Relaxed structures: Pnma Sr3GeO(010) on P43212 ZnP2(001)

1 cell of Sr3GeO(010) on 2 of ZnP2(001), with [100] along [110]; the film is strained by +0.1% and −0.1% in the plane and +0.2% along its normal. The learned potential PET-MAD placed the film on the substrate, for up to three pairs of terminations. DFT then relaxed up to 6 Å on each side of the interface, with the rest of the substrate held and the rest of the film rigid, and the same atoms of each slab alone.

The interface (10 Ge, 10 O, 32 P, 30 Sr and 16 Zn atoms), relaxed in r2SCAN+rVV10:
98
Lattice="5.0366 5.0366 0 -5.0366 5.0366 0 0 0 57.6" pbc="T T F"
P -1.406 6.048 7.216
P 3.63 6.048 7.216
Zn -3.005 4.403 7.624
Zn 2.032 4.403 7.624
P 0.034 0.035 8.611
P 0.034 5.072 8.611
P -2.405 7.429 8.566
P 2.632 7.429 8.566
P 0.971 1.59 9.809
P 0.971 6.626 9.809
Zn -0.698 3.268 9.956
Zn -0.698 8.305 9.956
Zn -3.293 5.718 11.808
Zn 1.743 5.718 11.808
P -1.606 4.037 11.962
P 3.431 4.037 11.962
P -0.042 4.94 13.156
P -2.477 7.459 13.191
P 2.56 7.459 13.191
P -0.042 9.977 13.156
P -0.913 1.519 14.385
P -0.913 6.556 14.385
Zn 0.775 3.2 14.539
Zn 0.775 8.236 14.539
Zn -1.837 5.811 16.4
Zn 3.2 5.811 16.4
P -3.518 4.124 16.554
P 1.519 4.124 16.554
P 2.422 2.56 17.748
P 2.422 7.597 17.748
P -0.096 4.995 17.783
P 4.94 4.995 17.783
P -0.999 3.429 18.983
P -0.999 8.466 18.992
Zn 0.685 1.748 19.129
Zn 0.681 6.783 19.123
Zn -1.783 4.33 20.985
Zn 3.27 4.32 21.013
P -3.462 6.016 21.145
P 1.583 5.994 21.124
P 0.011 5.088 22.321
P -0.012 0.111 22.36
P 2.47 2.56 22.417
P 2.467 7.603 22.38
P 0.932 3.512 23.596
P 0.94 8.602 23.556
Zn -0.721 6.932 23.726
Zn -0.746 1.801 23.878
Sr -1.979 4.479 25.444
Sr 1.721 5.667 25.477
O -0.574 6.304 25.556
Sr -0.778 7.324 27.654
Sr -0.219 1.679 27.77
Ge 1.951 4.346 28.299
Ge -3.168 4.388 28.29
Sr -0.626 4.423 30.195
Sr 1.955 6.864 30.206
O -0.561 1.896 30.443
O -0.545 6.914 30.513
Sr -3.069 6.984 30.676
Sr -0.499 9.43 30.68
Sr -0.89 2.115 32.977
Ge -3.016 4.496 32.977
Ge 2.06 4.455 32.977
Sr -0.31 6.597 32.978
Sr 1.949 2.121 35.201
Sr -0.32 9.426 35.209
O -0.573 1.873 35.499
O -0.57 6.911 35.498
Sr -0.82 4.394 35.788
Sr 1.946 6.659 35.796
Sr -0.254 1.628 38.021
Ge -3.161 4.294 38.019
Ge 1.836 4.327 38.02
Sr -0.83 7.219 38.019
Sr 1.947 6.661 40.244
Sr -0.821 4.394 40.251
O -0.573 1.875 40.541
O -0.571 6.909 40.54
Sr 1.949 2.121 40.838
Sr -0.322 9.426 40.832
Sr -0.89 2.115 43.061
Ge -3.016 4.496 43.062
Ge 2.06 4.455 43.062
Sr -0.31 6.597 43.062
Sr 1.958 2.17 45.26
Sr -0.282 9.401 45.261
O -0.617 6.936 45.547
O -0.547 1.818 45.62
Sr -0.875 4.42 45.934
Sr 1.907 6.629 45.956
Ge -3.179 4.144 48.036
Sr -0.064 1.514 48.087
Ge 1.578 4.337 48.077
Sr -1.045 7.519 48.361
Sr 1.794 6.683 50.146
Sr -0.946 4.523 50.205
O -0.375 6.61 50.393

The strained slab of Pnma Sr3GeO(010) alone (10 Ge, 10 O and 30 Sr atoms), relaxed in r2SCAN+rVV10:
50
Lattice="5.0366 5.0366 0 -5.0366 5.0366 0 0 0 38.4" pbc="T T F"
Sr -2.409 4.927 6.709
Sr 1.543 5.3 6.882
O -0.534 6.073 6.965
Sr -0.706 7.204 9.038
Sr -0.333 1.732 9.253
Ge -3.178 4.343 9.593
Ge 1.974 4.273 9.687
Sr -0.671 4.401 11.565
Sr 1.938 6.792 11.573
O -0.57 1.864 11.777
O -0.546 6.873 11.856
Sr -3.065 6.987 12.035
Sr -0.473 9.386 12.014
Sr -0.89 2.081 14.315
Ge 2.06 4.421 14.316
Ge -3.016 4.462 14.316
Sr -0.311 6.563 14.316
Sr 1.949 2.087 16.539
Sr -0.32 9.392 16.547
O -0.573 1.839 16.838
O -0.571 6.877 16.837
Sr -0.821 4.36 17.127
Sr 1.946 6.625 17.134
Sr -0.255 1.594 19.359
Ge -3.161 4.26 19.358
Ge 1.836 4.293 19.359
Sr -0.831 7.185 19.358
Sr -0.821 4.36 21.59
Sr 1.946 6.627 21.582
O -0.573 1.841 21.879
O -0.571 6.875 21.878
Sr 1.948 2.087 22.176
Sr -0.322 9.392 22.171
Sr -0.89 2.081 24.4
Ge 2.06 4.421 24.4
Ge -3.016 4.462 24.4
Sr -0.311 6.563 24.401
Sr 1.957 2.136 26.598
Sr -0.282 9.367 26.6
O -0.618 6.901 26.885
O -0.548 1.784 26.958
Sr -0.875 4.386 27.272
Sr 1.906 6.595 27.294
Sr -0.065 1.48 29.425
Ge -3.18 4.11 29.374
Ge 1.578 4.303 29.415
Sr -1.046 7.485 29.7
Sr -0.946 4.489 31.543
Sr 1.794 6.649 31.484
O -0.375 6.576 31.732
